Relaxed point defects in Co10GeB3 (Fm-3m)

Each is one defect in a periodic cell, named by the atoms that it adds and removes. Nearby atoms may have rearranged, and its site needn't be the most stable one. Unless it was free, the lattice is the bulk crystal's, which may come from another functional.

Li in place of one Ge atom (B24Co80Ge7Li, net moment 97.6 μB), relaxed in r2SCAN:
112
Lattice="0 0 -10.333 10.333 0 0 0 -10.333 0" pbc="T T T"
Co 1.739 -8.594 -10.302
Co 8.604 -8.602 -10.323
Co 3.432 -6.902 -10.303
Co 6.9 -6.896 -10.325
Co 3.438 -3.434 -10.325
Co 6.897 -3.437 -10.325
Co 1.732 -1.73 -10.323
Co 8.607 -1.727 -10.323
Co 3.945 -9.108 -9.108
Co 6.408 -9.092 -9.092
Co 1.227 -6.39 -9.108
Co 9.096 -6.405 -9.093
Co 1.242 -3.926 -9.092
Co 9.096 -3.926 -9.095
Co 3.929 -1.238 -9.092
Co 6.408 -1.238 -9.095
Co 1.739 -10.302 -8.595
Co 8.604 -10.323 -8.603
Co 0.033 -8.595 -8.595
Co 5.141 -6.902 -8.595
Co 3.432 -5.193 -8.595
Co 6.9 -5.173 -8.602
Co 5.161 -3.434 -8.602
Co 0.011 -1.73 -8.603
B 10.323 -5.153 -8.068
B 5.181 -0.011 -8.068
Li 2.589 -7.747 -7.748
Ge 7.754 -7.749 -7.749
Ge 2.584 -2.581 -7.749
Ge 7.751 -2.582 -7.749
B 5.181 -5.153 -7.43
B 10.323 -0.011 -7.43
Co 3.432 -10.302 -6.903
Co 6.9 -10.324 -6.896
Co 5.141 -8.595 -6.902
Co 0.033 -6.903 -6.903
Co 1.739 -5.193 -6.903
Co 8.604 -5.174 -6.896
Co 0.01 -3.434 -6.896
Co 5.16 -1.73 -6.896
Co 1.227 -9.107 -6.39
Co 9.096 -9.092 -6.405
Co 3.947 -6.387 -6.388
Co 6.409 -6.406 -6.406
Co 3.928 -3.925 -6.407
Co 6.408 -3.926 -6.402
Co 1.242 -1.238 -6.405
Co 9.095 -1.238 -6.403
Co 3.432 -8.595 -5.194
Co 6.9 -8.602 -5.173
B 10.323 -8.068 -5.153
B 5.181 -7.43 -5.154
Co 1.739 -6.902 -5.194
Co 8.604 -6.895 -5.175
B 2.904 -5.153 -5.154
B 7.441 -5.162 -5.162
Co 1.732 -3.434 -5.173
Co 8.607 -3.438 -5.174
B 5.172 -2.893 -5.162
B 10.332 -2.272 -5.162
Co 3.439 -1.73 -5.174
Co 6.896 -1.727 -5.173
B 2.266 -0.011 -5.153
B 8.062 -0.002 -5.163
Co 1.242 -9.092 -3.927
Co 9.095 -9.095 -3.926
Co 3.928 -6.406 -3.926
Co 6.408 -6.402 -3.927
Co 3.932 -3.926 -3.927
Co 6.407 -3.927 -3.928
Co 1.239 -1.238 -3.926
Co 9.098 -1.236 -3.929
Co 3.438 -10.324 -3.434
Co 6.897 -10.325 -3.438
Co 5.161 -8.602 -3.435
Co 0.01 -6.896 -3.434
Co 1.732 -5.173 -3.435
Co 8.607 -5.174 -3.438
Co 0.009 -3.437 -3.438
Co 5.16 -1.727 -3.438
B 5.172 -5.162 -2.893
B 10.331 -0.003 -2.893
Ge 2.584 -7.749 -2.582
Ge 7.751 -7.749 -2.583
Ge 2.585 -2.582 -2.582
Ge 7.753 -2.581 -2.582
B 10.332 -5.162 -2.272
B 5.172 -0.002 -2.272
Co 1.732 -10.323 -1.731
Co 8.607 -10.323 -1.727
Co 0.01 -8.602 -1.73
Co 5.16 -6.895 -1.73
Co 3.438 -5.174 -1.73
Co 6.897 -5.173 -1.727
Co 5.161 -3.437 -1.727
Co 0.01 -1.727 -1.727
Co 3.929 -9.092 -1.238
Co 6.408 -9.095 -1.239
Co 1.242 -6.405 -1.238
Co 9.096 -6.403 -1.239
Co 1.239 -3.926 -1.239
Co 9.098 -3.928 -1.236
Co 3.931 -1.238 -1.239
Co 6.406 -1.236 -1.237
B 5.181 -8.067 -0.011
B 10.323 -7.43 -0.012
B 2.266 -5.153 -0.011
B 8.062 -5.162 -0.003
B 10.331 -2.892 -0.003
B 5.172 -2.272 -0.003
B 2.904 -0.011 -0.012
B 7.441 -0.003 -0.003

Li in place of one B atom (B23Co80Ge8Li, net moment 96.7 μB), relaxed in r2SCAN:
112
Lattice="0 0 -10.333 10.333 0 0 0 -10.333 0" pbc="T T T"
Co 6.401 -9.06 -9.06
Co 1.21 -6.401 -9.114
Co 9.085 -6.402 -9.101
Co 1.21 -3.932 -9.114
Co 9.085 -3.931 -9.101
Co 6.401 -1.273 -9.06
Co 3.81 -9.013 -9.013
Co 3.81 -1.32 -9.013
Co 1.78 0 -8.654
Co 10.317 -8.617 -8.617
Co 5.142 -6.888 -8.608
Co 3.423 -5.166 -8.603
Co 6.887 -5.166 -8.603
Co 5.142 -3.445 -8.608
Co 10.317 -1.716 -8.617
Co 8.573 0 -8.603
B 5.14 0 -8.088
B 10.32 -5.166 -8.038
Ge 7.777 -7.72 -7.72
Ge 7.777 -2.613 -7.72
Ge 2.467 -7.648 -7.648
Ge 2.467 -2.685 -7.648
B 10.311 0 -7.456
B 5.159 -5.166 -7.428
Co 5.142 -8.608 -6.888
Co 10.316 -6.922 -6.922
Co 1.725 -5.166 -6.909
Co 8.584 -5.166 -6.906
Co 10.316 -3.411 -6.922
Co 5.142 -1.725 -6.888
Co 3.435 0 -6.887
Co 6.867 0 -6.884
Co 1.21 -9.114 -6.401
Co 9.085 -9.101 -6.402
Co 3.931 -6.394 -6.394
Co 6.394 -6.404 -6.404
Co 3.931 -3.939 -6.394
Co 6.394 -3.929 -6.404
Co 1.21 -1.219 -6.401
Co 9.085 -1.232 -6.402
Co 3.423 -8.603 -5.166
Co 6.887 -8.603 -5.166
B 10.32 -8.038 -5.166
B 5.159 -7.428 -5.166
Co 1.725 -6.909 -5.166
Co 8.584 -6.906 -5.166
B 2.851 -5.166 -5.166
B 7.45 -5.166 -5.166
Co 1.725 -3.424 -5.166
Co 8.584 -3.427 -5.166
B 5.159 -2.905 -5.166
B 10.32 -2.295 -5.166
Co 3.423 -1.73 -5.166
Co 6.887 -1.73 -5.166
B 2.246 0 -5.166
B 8.056 0 -5.166
Co 1.21 -9.114 -3.932
Co 9.085 -9.101 -3.931
Co 3.931 -6.394 -3.939
Co 6.394 -6.404 -3.929
Co 3.931 -3.939 -3.939
Co 6.394 -3.929 -3.929
Co 1.21 -1.219 -3.932
Co 9.085 -1.232 -3.931
Co 5.142 -8.608 -3.445
Co 10.316 -6.922 -3.411
Co 1.725 -5.166 -3.424
Co 8.584 -5.166 -3.427
Co 10.316 -3.411 -3.411
Co 5.142 -1.725 -3.445
Co 3.435 0 -3.446
Co 6.867 0 -3.449
B 5.159 -5.166 -2.905
B 10.311 0 -2.877
Ge 2.467 -7.648 -2.685
Ge 2.467 -2.685 -2.685
Ge 7.777 -7.72 -2.613
Ge 7.777 -2.613 -2.613
B 10.32 -5.166 -2.295
B 5.14 0 -2.245
Co 10.317 -8.617 -1.716
Co 5.142 -6.888 -1.725
Co 3.423 -5.166 -1.73
Co 6.887 -5.166 -1.73
Co 5.142 -3.445 -1.725
Co 10.317 -1.716 -1.716
Co 1.78 0 -1.679
Co 8.573 0 -1.73
Co 6.401 -9.06 -1.273
Co 3.81 -9.013 -1.32
Co 3.81 -1.32 -1.32
Co 6.401 -1.273 -1.273
Co 1.21 -6.401 -1.219
Co 9.085 -6.402 -1.232
Co 1.21 -3.932 -1.219
Co 9.085 -3.931 -1.232
Co 1.78 -8.654 0
Co 8.573 -8.603 0
B 5.14 -8.088 0
B 10.311 -7.456 0
Co 3.435 -6.887 0
Co 6.867 -6.884 0
B 2.246 -5.166 0
B 8.056 -5.166 0
Co 3.435 -3.446 0
Co 6.867 -3.449 0
B 10.311 -2.877 0
B 5.14 -2.245 0
Co 1.78 -1.679 0
Co 8.573 -1.73 0
Li 5.04 0 0
B 7.397 0 0

Pd in place of one Co atom (B24Co79Ge8Pd, net moment 93.7 μB), relaxed in r2SCAN:
112
Lattice="0 0 -10.333 10.333 0 0 0 -10.333 0" pbc="T T T"
B 2.93 -10.331 -10.331
B 7.403 -10.331 -10.331
B 5.166 -8.063 -10.331
Co 3.443 -6.887 -10.325
Co 6.89 -6.887 -10.325
Co 3.439 -3.438 -10.331
Co 6.894 -3.438 -10.331
B 0 -2.891 -10.327
Co 3.924 -9.087 -9.087
Co 6.409 -9.087 -9.087
Co 1.24 -6.375 -9.107
Co 9.093 -6.375 -9.107
Co 1.239 -3.918 -9.098
Co 9.094 -3.918 -9.098
Co 3.937 -1.244 -9.089
Co 6.396 -1.244 -9.089
Pd 0 -8.65 -8.65
Co 5.166 -6.889 -8.605
Co 3.437 -5.168 -8.603
Co 6.896 -5.168 -8.603
Co 5.166 -3.44 -8.602
Co 0 -1.732 -8.588
Co 1.779 -0.102 -8.595
Co 8.554 -0.102 -8.595
B 5.166 -10.331 -8.063
B 0 -5.157 -8.047
Ge 2.573 -7.731 -7.731
Ge 7.76 -7.731 -7.731
Ge 2.585 -2.59 -7.745
Ge 7.748 -2.59 -7.745
B 5.166 -5.164 -7.43
B 0 -0.057 -7.375
Co 3.443 -10.325 -6.887
Co 6.89 -10.325 -6.887
Co 5.166 -8.605 -6.889
Co 0 -6.864 -6.864
Co 1.741 -5.146 -6.896
Co 8.592 -5.146 -6.896
Co 0 -3.435 -6.893
Co 5.166 -1.733 -6.89
Co 1.24 -9.107 -6.375
Co 9.093 -9.107 -6.375
Co 3.933 -6.402 -6.402
Co 6.4 -6.402 -6.402
Co 3.93 -3.928 -6.405
Co 6.403 -3.928 -6.405
Co 1.249 -1.257 -6.383
Co 9.084 -1.257 -6.383
Co 3.437 -8.603 -5.168
Co 6.896 -8.603 -5.168
B 0 -8.047 -5.157
B 5.166 -7.43 -5.164
B 2.896 -5.174 -5.174
B 7.437 -5.174 -5.174
B 5.166 -2.895 -5.165
B 0 -2.287 -5.158
Co 3.442 -1.734 -5.167
Co 6.891 -1.734 -5.167
B 2.275 -0.007 -5.154
B 8.058 -0.007 -5.154
Co 1.741 -6.896 -5.146
Co 8.592 -6.896 -5.146
Co 1.74 -3.438 -5.149
Co 8.593 -3.438 -5.149
Co 1.239 -9.098 -3.918
Co 9.094 -9.098 -3.918
Co 3.93 -6.405 -3.928
Co 6.403 -6.405 -3.928
Co 3.932 -3.933 -3.933
Co 6.401 -3.933 -3.933
Co 1.239 -1.243 -3.917
Co 9.094 -1.243 -3.917
Co 3.439 -10.331 -3.438
Co 6.894 -10.331 -3.438
Co 5.166 -8.602 -3.44
Co 0 -6.893 -3.435
Co 1.74 -5.149 -3.438
Co 8.593 -5.149 -3.438
Co 0 -3.433 -3.433
Co 5.166 -1.735 -3.437
B 0 -10.327 -2.891
B 5.166 -5.165 -2.895
Ge 2.585 -7.745 -2.59
Ge 7.748 -7.745 -2.59
Ge 2.602 -2.589 -2.589
Ge 7.731 -2.589 -2.589
B 0 -5.158 -2.287
B 5.166 -0.004 -2.283
Co 0 -8.588 -1.732
Co 5.166 -6.89 -1.733
Co 3.442 -5.167 -1.734
Co 6.891 -5.167 -1.734
Co 5.166 -3.437 -1.735
Co 0 -1.731 -1.731
Co 1.743 -0.025 -1.729
Co 8.59 -0.025 -1.729
Co 1.249 -6.383 -1.257
Co 9.084 -6.383 -1.257
Co 3.937 -9.089 -1.244
Co 6.396 -9.089 -1.244
Co 1.239 -3.917 -1.243
Co 9.094 -3.917 -1.243
Co 3.936 -1.24 -1.24
Co 6.397 -1.24 -1.24
Co 1.779 -8.595 -0.102
Co 8.554 -8.595 -0.102
B 0 -7.375 -0.057
B 2.275 -5.154 -0.007
B 8.058 -5.154 -0.007
B 5.166 -2.283 -0.004
Co 1.743 -1.729 -0.025
Co 8.59 -1.729 -0.025

Pd in place of one Ge atom (B24Co80Ge7Pd, net moment 98.6 μB), relaxed in r2SCAN:
112
Lattice="0 0 -10.333 10.333 0 0 0 -10.333 0" pbc="T T T"
Co 1.74 -8.593 -10.314
Co 8.602 -8.603 -10.323
Co 3.43 -6.904 -10.313
Co 6.903 -6.894 -10.323
Co 3.44 -3.431 -10.323
Co 6.899 -3.435 -10.331
Co 1.731 -1.732 -10.323
Co 8.605 -1.729 -10.33
Co 3.986 -9.148 -9.149
Co 6.414 -9.095 -9.096
Co 9.09 -6.402 -9.095
Co 1.186 -6.348 -9.149
Co 1.239 -3.92 -9.096
Co 9.094 -3.924 -9.098
Co 3.932 -1.244 -9.095
Co 6.41 -1.24 -9.098
Co 1.741 -10.313 -8.594
Co 8.602 -10.322 -8.603
Co 0.021 -8.593 -8.594
Co 5.151 -6.904 -8.594
Co 3.43 -5.184 -8.593
Co 6.903 -5.174 -8.603
Co 5.16 -3.431 -8.603
Co 0.011 -1.732 -8.603
B 10.305 -5.134 -8.049
B 5.2 -0.029 -8.048
Pd 2.586 -7.748 -7.749
Ge 7.751 -7.749 -7.749
Ge 2.586 -2.583 -7.749
Ge 7.751 -2.582 -7.749
B 5.2 -5.134 -7.45
B 10.304 -0.03 -7.449
Co 3.43 -10.313 -6.904
Co 6.903 -10.323 -6.895
Co 5.151 -8.594 -6.904
Co 0.021 -6.904 -6.904
Co 1.74 -5.182 -6.904
Co 8.602 -5.175 -6.894
Co 0.01 -3.431 -6.895
Co 5.159 -1.732 -6.895
Co 9.09 -9.095 -6.402
Co 6.414 -6.402 -6.403
Co 3.932 -3.92 -6.403
Co 6.41 -3.924 -6.399
Co 1.239 -1.244 -6.402
Co 9.094 -1.24 -6.4
Co 1.186 -9.149 -6.348
Co 3.986 -6.348 -6.349
Co 3.43 -8.593 -5.184
Co 6.903 -8.602 -5.174
Co 1.74 -6.904 -5.183
Co 8.602 -6.894 -5.175
B 7.446 -5.159 -5.16
Co 1.731 -3.431 -5.174
Co 8.605 -3.435 -5.167
B 5.175 -2.887 -5.16
B 10.329 -2.277 -5.159
Co 3.44 -1.733 -5.175
Co 6.899 -1.729 -5.167
B 8.056 -0.005 -5.159
B 10.304 -8.049 -5.134
B 5.2 -7.45 -5.134
B 2.884 -5.134 -5.135
B 2.285 -0.03 -5.134
Co 1.239 -9.095 -3.92
Co 9.094 -9.098 -3.925
Co 3.932 -6.402 -3.921
Co 6.41 -6.399 -3.925
Co 3.935 -3.924 -3.925
Co 6.408 -3.926 -3.927
Co 1.236 -1.24 -3.924
Co 9.096 -1.238 -3.927
Co 3.44 -10.323 -3.432
Co 6.899 -10.331 -3.436
Co 5.16 -8.603 -3.432
Co 0.011 -6.894 -3.432
Co 1.731 -5.174 -3.432
Co 8.605 -5.167 -3.436
Co 0.003 -3.435 -3.436
Co 5.166 -1.729 -3.436
B 5.175 -5.159 -2.887
B 10.329 -0.005 -2.888
Ge 2.586 -7.748 -2.583
Ge 7.751 -7.748 -2.582
Ge 2.586 -2.582 -2.582
Ge 7.751 -2.582 -2.582
B 10.329 -5.159 -2.277
B 5.175 -0.005 -2.278
Co 1.731 -10.323 -1.733
Co 8.605 -10.33 -1.729
Co 0.011 -8.603 -1.733
Co 5.159 -6.894 -1.733
Co 3.44 -5.175 -1.733
Co 6.899 -5.167 -1.729
Co 5.166 -3.435 -1.73
Co 0.004 -1.729 -1.729
Co 3.932 -9.095 -1.244
Co 6.41 -9.098 -1.24
Co 1.239 -6.402 -1.245
Co 9.094 -6.399 -1.24
Co 1.236 -3.924 -1.241
Co 9.096 -3.926 -1.238
Co 3.935 -1.24 -1.24
Co 6.408 -1.237 -1.238
B 5.2 -8.048 -0.03
B 10.305 -7.448 -0.03
B 8.056 -5.159 -0.006
B 2.285 -5.133 -0.03
B 10.329 -2.887 -0.005
B 5.175 -2.278 -0.006
B 2.885 -0.029 -0.03
B 7.447 -0.005 -0.005

Pd in place of one B atom (B23Co80Ge8Pd, net moment 96.9 μB), relaxed in r2SCAN:
112
Lattice="0 0 -10.333 10.333 0 0 0 -10.333 0" pbc="T T T"
Co 6.35 -9.087 -9.087
Co 1.188 -6.384 -9.135
Co 9.082 -6.412 -9.105
Co 1.188 -3.949 -9.135
Co 9.082 -3.921 -9.105
Co 6.35 -1.246 -9.087
Co 3.802 -8.709 -8.709
Co 3.802 -1.624 -8.709
Co 0.019 -8.636 -8.636
Co 5.243 -6.834 -8.615
Co 3.43 -5.166 -8.586
Co 6.939 -5.166 -8.586
Co 5.243 -3.498 -8.615
Co 0.019 -1.697 -8.636
Co 1.878 0 -8.646
Co 8.572 0 -8.605
B 5.086 0 -8.056
B 10.309 -5.166 -8.045
Ge 7.764 -7.763 -7.763
Ge 7.764 -2.57 -7.763
Ge 2.291 -7.53 -7.53
Ge 2.291 -2.803 -7.53
B 10.323 0 -7.483
B 5.173 -5.166 -7.408
Co 10.285 -6.934 -6.934
Co 1.716 -5.166 -6.905
Co 8.606 -5.166 -6.896
Co 10.285 -3.399 -6.934
Co 6.886 0 -6.894
Co 5.243 -8.615 -6.834
Co 5.243 -1.718 -6.834
Co 3.462 0 -6.817
Co 1.188 -9.135 -6.384
Co 9.082 -9.105 -6.412
Co 3.949 -6.4 -6.4
Co 6.428 -6.405 -6.405
Co 3.949 -3.933 -6.4
Co 6.428 -3.928 -6.405
Co 1.188 -1.198 -6.384
Co 9.082 -1.228 -6.412
Co 3.43 -8.586 -5.166
Co 6.939 -8.586 -5.166
B 10.309 -8.045 -5.166
B 5.173 -7.408 -5.166
Co 1.716 -6.905 -5.166
Co 8.606 -6.896 -5.166
B 2.88 -5.166 -5.166
B 7.468 -5.166 -5.166
Co 1.716 -3.428 -5.166
Co 8.606 -3.437 -5.166
B 5.173 -2.925 -5.166
B 10.309 -2.288 -5.166
Co 3.43 -1.747 -5.166
Co 6.939 -1.747 -5.166
B 2.245 0 -5.166
B 8.069 0 -5.166
Co 1.188 -9.135 -3.949
Co 9.082 -9.105 -3.921
Co 3.949 -6.4 -3.933
Co 6.428 -6.405 -3.928
Co 3.949 -3.933 -3.933
Co 6.428 -3.928 -3.928
Co 1.188 -1.198 -3.949
Co 9.082 -1.228 -3.921
Co 5.243 -8.615 -3.498
Co 5.243 -1.718 -3.498
Co 3.462 0 -3.516
Co 10.285 -6.934 -3.399
Co 1.716 -5.166 -3.428
Co 8.606 -5.166 -3.437
Co 10.285 -3.399 -3.399
Co 6.886 0 -3.439
B 5.173 -5.166 -2.925
B 10.323 0 -2.85
Ge 2.291 -7.53 -2.803
Ge 2.291 -2.803 -2.803
Ge 7.764 -7.763 -2.57
Ge 7.764 -2.57 -2.57
B 10.309 -5.166 -2.288
B 5.086 0 -2.277
Co 0.019 -8.636 -1.697
Co 5.243 -6.834 -1.718
Co 3.43 -5.166 -1.747
Co 6.939 -5.166 -1.747
Co 5.243 -3.498 -1.718
Co 0.019 -1.697 -1.697
Co 1.878 0 -1.687
Co 8.572 0 -1.728
Co 3.802 -8.709 -1.624
Co 3.802 -1.624 -1.624
Co 6.35 -9.087 -1.246
Co 1.188 -6.384 -1.198
Co 9.082 -6.412 -1.228
Co 1.188 -3.949 -1.198
Co 9.082 -3.921 -1.228
Co 6.35 -1.246 -1.246
Co 1.878 -8.646 0
Co 8.572 -8.605 0
B 5.086 -8.056 0
B 10.323 -7.483 0
Co 6.886 -6.894 0
Co 3.462 -6.817 0
B 2.245 -5.166 0
B 8.069 -5.166 0
Co 3.462 -3.516 0
Co 6.886 -3.439 0
B 10.323 -2.85 0
B 5.086 -2.277 0
Co 1.878 -1.687 0
Co 8.572 -1.728 0
Pd 4.401 0 0
B 7.424 0 0

Mg in place of one Co atom (B24Co79Ge8Mg, net moment 91.8 μB), relaxed in r2SCAN:
112
Lattice="0 0 -10.333 10.333 0 0 0 -10.333 0" pbc="T T T"
B 2.907 -10.318 -10.319
B 7.431 -10.318 -10.319
B 5.168 -8.039 -10.331
Co 3.446 -6.886 -10.332
Co 6.891 -6.886 -10.332
B 0.002 -2.898 -10.319
Co 3.929 -9.096 -9.096
Co 6.409 -9.096 -9.097
Co 1.246 -6.383 -9.127
Co 9.092 -6.383 -9.127
Co 1.245 -3.91 -9.087
Co 9.092 -3.91 -9.087
Co 3.943 -1.235 -9.097
Co 6.395 -1.235 -9.097
Mg 0.004 -8.604 -8.605
Co 5.169 -6.901 -8.595
Co 3.441 -5.155 -8.6
Co 6.897 -5.156 -8.6
Co 5.169 -3.427 -8.597
Co 0.002 -1.719 -8.578
Co 1.779 -0.118 -8.561
Co 8.56 -0.116 -8.562
B 0.002 -5.179 -8.092
B 5.168 -10.33 -8.039
Ge 2.597 -7.745 -7.746
Ge 7.74 -7.746 -7.746
Ge 2.625 -2.59 -7.745
Ge 7.713 -2.59 -7.744
B 5.169 -5.165 -7.456
B 0.003 -0.077 -7.318
Co 3.446 -10.331 -6.886
Co 6.892 -10.331 -6.887
Co 5.169 -8.595 -6.901
Co 1.746 -5.171 -6.903
Co 8.591 -5.171 -6.904
Co 0.002 -3.462 -6.879
Co 5.169 -1.741 -6.897
Co 0.001 -6.808 -6.809
Co 1.246 -9.127 -6.384
Co 9.092 -9.127 -6.384
Co 3.934 -6.406 -6.406
Co 6.404 -6.406 -6.406
Co 3.94 -3.935 -6.398
Co 6.397 -3.935 -6.397
Co 1.26 -1.275 -6.372
Co 9.078 -1.275 -6.372
Co 3.441 -8.599 -5.156
Co 6.897 -8.6 -5.156
B 0.002 -8.092 -5.179
B 5.169 -7.456 -5.166
Co 1.746 -6.903 -5.172
Co 8.591 -6.903 -5.171
B 2.916 -5.167 -5.167
B 7.421 -5.167 -5.168
Co 1.735 -3.45 -5.17
Co 8.602 -3.449 -5.17
B 5.169 -2.881 -5.165
Co 3.439 -1.743 -5.152
Co 6.899 -1.743 -5.152
B 2.299 -0.004 -5.151
B 8.038 -0.004 -5.151
B 0.002 -2.279 -5.141
Co 1.245 -9.087 -3.911
Co 9.093 -9.087 -3.911
Co 3.94 -6.397 -3.935
Co 6.397 -6.397 -3.936
Co 3.936 -3.932 -3.932
Co 6.402 -3.932 -3.932
Co 1.243 -1.24 -3.91
Co 9.094 -1.24 -3.91
Co 0.002 -6.879 -3.463
Co 1.735 -5.17 -3.45
Co 5.169 -8.597 -3.427
Co 8.602 -5.17 -3.45
Co 0.002 -3.439 -3.44
Co 5.169 -1.738 -3.426
Co 3.433 -0.001 -3.421
Co 6.905 -0.001 -3.421
B 0.002 -10.319 -2.898
B 5.169 -5.165 -2.882
Ge 2.624 -7.744 -2.591
Ge 7.713 -7.744 -2.591
Ge 2.614 -2.587 -2.587
Ge 7.722 -2.587 -2.587
B 0.002 -5.141 -2.279
B 5.169 -0.004 -2.29
Co 0.002 -8.578 -1.719
Co 5.169 -6.897 -1.741
Co 3.439 -5.151 -1.744
Co 6.898 -5.151 -1.743
Co 5.169 -3.426 -1.738
Co 0.001 -1.729 -1.73
Co 1.732 -0.019 -1.719
Co 8.606 -0.017 -1.718
Co 1.26 -6.371 -1.275
Co 9.078 -6.372 -1.275
Co 3.943 -9.096 -1.235
Co 6.395 -9.096 -1.235
Co 1.243 -3.91 -1.24
Co 9.093 -3.91 -1.24
Co 3.933 -1.234 -1.234
Co 6.404 -1.234 -1.234
Co 1.779 -8.561 -0.119
Co 8.56 -8.562 -0.117
B 0.002 -7.317 -0.078
B 2.299 -5.15 -0.005
B 8.038 -5.151 -0.005
Co 3.432 -3.421 -0.001
Co 6.905 -3.421 -0.001
B 5.169 -2.289 -0.004
Co 1.732 -1.718 -0.019
Co 8.606 -1.718 -0.018

Mg in place of one Ge atom (B24Co80Ge7Mg, net moment 96.6 μB), relaxed in r2SCAN:
112
Lattice="0 0 -10.333 10.333 0 0 0 -10.333 0" pbc="T T T"
Co 1.734 -8.6 -10.318
Co 8.604 -8.602 -10.329
Co 3.438 -6.896 -10.319
Co 6.9 -6.895 -10.331
Co 3.439 -3.434 -10.331
Co 6.898 -3.437 -10.33
Co 1.732 -1.73 -10.329
Co 8.606 -1.728 -10.328
Co 3.993 -9.156 -9.156
Co 1.178 -6.342 -9.156
Co 6.423 -9.092 -9.092
Co 9.081 -6.406 -9.091
Co 1.242 -3.911 -9.092
Co 9.095 -3.926 -9.097
Co 3.928 -1.253 -9.091
Co 6.408 -1.239 -9.097
Co 1.734 -10.317 -8.6
Co 8.604 -10.328 -8.602
Co 0.017 -8.6 -8.6
Co 5.156 -6.897 -8.601
Co 3.437 -5.178 -8.601
Co 6.9 -5.167 -8.603
Co 5.166 -3.434 -8.602
Co 0.005 -1.73 -8.602
B 10.324 -5.153 -8.064
B 5.181 -0.01 -8.064
Mg 2.587 -7.748 -7.748
Ge 7.75 -7.749 -7.749
Ge 2.585 -2.583 -7.749
Ge 7.752 -2.582 -7.749
B 5.18 -5.154 -7.435
B 10.323 -0.011 -7.434
Co 3.438 -10.318 -6.897
Co 6.9 -10.33 -6.895
Co 5.155 -8.6 -6.897
Co 0.017 -6.896 -6.897
Co 1.734 -5.179 -6.897
Co 8.604 -5.168 -6.895
Co 0.004 -3.434 -6.896
Co 5.166 -1.73 -6.895
Co 9.081 -9.091 -6.407
Co 6.423 -6.406 -6.406
Co 3.928 -3.911 -6.406
Co 6.408 -3.925 -6.401
Co 1.243 -1.253 -6.406
Co 9.096 -1.238 -6.401
Co 1.178 -9.155 -6.342
Co 3.994 -6.34 -6.34
Co 3.437 -8.6 -5.179
Co 6.9 -8.602 -5.168
B 10.324 -8.064 -5.154
B 5.18 -7.434 -5.154
Co 1.734 -6.897 -5.179
Co 8.604 -6.895 -5.169
B 2.899 -5.153 -5.154
B 7.443 -5.161 -5.161
Co 1.732 -3.434 -5.168
Co 8.606 -3.436 -5.169
B 5.173 -2.891 -5.162
B 10.331 -2.273 -5.162
Co 3.439 -1.73 -5.168
Co 6.898 -1.728 -5.169
B 2.27 -0.01 -5.154
B 8.061 -0.002 -5.162
Co 1.242 -9.092 -3.912
Co 9.096 -9.096 -3.926
Co 3.928 -6.406 -3.911
Co 6.409 -6.401 -3.926
Co 3.933 -3.925 -3.926
Co 6.408 -3.926 -3.926
Co 1.237 -1.238 -3.926
Co 9.097 -1.237 -3.927
Co 3.439 -10.33 -3.435
Co 6.898 -10.329 -3.437
Co 5.166 -8.602 -3.434
Co 0.004 -6.895 -3.434
Co 1.732 -5.167 -3.434
Co 8.606 -5.169 -3.437
Co 0.005 -3.436 -3.437
Co 5.166 -1.728 -3.437
B 5.173 -5.161 -2.892
B 10.331 -0.003 -2.89
Ge 2.585 -7.749 -2.583
Ge 7.752 -7.749 -2.582
Ge 2.584 -2.582 -2.582
Ge 7.754 -2.581 -2.582
B 10.331 -5.161 -2.274
B 5.173 -0.003 -2.273
Co 1.732 -10.329 -1.731
Co 8.606 -10.328 -1.729
Co 0.005 -8.602 -1.731
Co 5.166 -6.895 -1.73
Co 3.439 -5.167 -1.73
Co 6.898 -5.168 -1.728
Co 5.166 -3.436 -1.728
Co 0.006 -1.728 -1.729
Co 3.928 -9.091 -1.254
Co 1.243 -6.406 -1.253
Co 6.408 -9.097 -1.239
Co 9.096 -6.401 -1.239
Co 1.237 -3.926 -1.239
Co 9.096 -3.927 -1.238
Co 3.933 -1.238 -1.239
Co 6.408 -1.238 -1.238
B 5.18 -8.064 -0.01
B 10.323 -7.434 -0.012
B 2.27 -5.154 -0.01
B 8.061 -5.162 -0.003
B 10.331 -2.89 -0.003
B 5.172 -2.273 -0.003
B 2.899 -0.011 -0.011
B 7.444 -0.003 -0.004
